Relaxed structures: NaSbO3/NaTaO3 on SrTiO3(001)

Each layer is strained to the substrate's lattice, and an alloy is one ordered cell. In a superlattice, the layers' middles were held while the interfaces relaxed.

Bulk NaTaO3, strained in its (001) plane, started from a⁻a⁻c⁻ tilts (NaTaO3), relaxed in r2SCAN:
{"group": "C2/c", "cell": {"a": 9.498, "b": 5.524, "c": 5.524, "beta": 125.54}, "sites": [["Na", "4e", 0, 0.2606, 0.75], ["O", "4e", 0, 0.171, 0.25], ["O", "8f", 0.2087, 0.4987, 0.7101], ["Ta", "4d", 0.25, 0.25, 0.5]]}

A superlattice of the two layers (24 Na, 72 O, 11 Sb and 13 Ta atoms), relaxed in r2SCAN:
120
Lattice="5.524 0 0 0 5.524 0 0 0 46.2137" pbc="T T T"
O 3.98 1.214 0.264
O 4.311 3.977 0.27
O 0.48 0.105 1.902
Na 5.495 2.602 1.896
O 2.344 2.836 1.912
Na 2.809 5.367 1.896
O 3.933 1.179 3.472
O 4.356 3.944 3.464
Sb 0.001 0.004 3.815
Sb 2.762 2.766 3.822
O 1.165 1.589 4.159
O 1.595 4.353 4.155
Na 2.718 0.186 5.724
O 3.255 2.647 5.726
Na 0.045 2.951 5.725
O 5.033 5.405 5.725
O 1.167 1.585 7.289
O 1.595 4.347 7.289
Sb 0 0 7.634
Sb 2.762 2.762 7.634
O 3.929 1.177 7.979
O 4.357 3.939 7.979
O 0.491 0.118 9.542
Na 5.479 2.575 9.542
O 2.271 2.88 9.542
Na 2.807 5.337 9.542
O 3.929 1.177 11.106
O 4.357 3.939 11.106
Sb 0 0 11.451
Sb 2.762 2.762 11.451
O 1.167 1.585 11.796
O 1.595 4.347 11.796
Na 2.717 0.187 13.359
O 3.253 2.644 13.359
Na 0.045 2.949 13.359
O 5.033 5.406 13.359
O 1.168 1.584 14.922
O 1.595 4.346 14.922
Sb 0 0 15.268
Sb 2.762 2.762 15.267
O 3.929 1.176 15.614
O 4.357 3.938 15.614
O 0.491 0.117 17.175
Na 5.48 2.573 17.179
O 2.272 2.879 17.175
Na 2.806 5.336 17.18
O 3.925 1.167 18.751
O 4.361 3.929 18.752
Sb 2.762 2.756 19.083
Sb 0 5.518 19.083
O 1.167 1.583 19.432
O 1.595 4.346 19.432
Na 2.727 0.15 21.015
O 3.175 2.687 21
Na 0.033 2.91 21.016
O 5.113 5.449 21.001
O 1.208 1.559 22.679
O 1.556 4.322 22.679
Ta 5.522 0.008 22.938
Ta 2.761 2.77 22.937
O 3.971 1.216 23.215
O 4.317 3.977 23.214
O 0.377 0.068 24.873
Na 5.501 2.65 24.871
O 2.386 2.83 24.873
Na 2.784 5.413 24.87
O 3.966 1.207 26.543
O 4.321 3.969 26.543
Ta 0 0.002 26.813
Ta 2.763 2.764 26.814
O 1.204 1.558 27.083
O 1.558 4.32 27.084
Na 2.738 0.117 28.753
O 3.141 2.698 28.753
Na 0.024 2.879 28.752
O 5.146 5.46 28.753
O 1.205 1.556 30.422
O 1.557 4.318 30.422
Ta 0 0 30.693
Ta 2.762 2.762 30.693
O 3.967 1.206 30.964
O 4.319 3.968 30.964
O 0.379 0.065 32.633
Na 5.501 2.646 32.633
O 2.383 2.827 32.633
Na 2.785 5.408 32.633
O 3.967 1.206 34.302
O 4.319 3.968 34.302
Ta 0 0 34.573
Ta 2.762 2.762 34.573
O 1.205 1.556 34.844
O 1.557 4.318 34.844
Na 2.739 0.116 36.513
O 3.141 2.697 36.513
Na 0.023 2.878 36.513
O 5.145 5.459 36.513
O 1.204 1.556 38.182
O 1.558 4.319 38.183
Ta 0 0 38.454
Ta 2.762 2.762 38.453
O 3.966 1.206 38.724
O 4.32 3.968 38.724
O 0.376 0.067 40.397
Na 5.501 2.645 40.393
O 2.382 2.826 40.39
Na 2.785 5.409 40.394
O 3.97 1.209 42.059
O 4.319 3.971 42.056
Ta 0 0 42.335
Ta 2.764 2.763 42.328
O 1.209 1.554 42.6
O 1.558 4.318 42.594
Na 2.731 0.116 44.264
O 3.142 2.704 44.266
Na 0.028 2.88 44.265
O 5.12 5.451 44.272
O 1.217 1.537 45.895
O 1.545 4.301 45.898
Ta 2.764 2.755 46.197
Sb 0.002 5.517 46.197
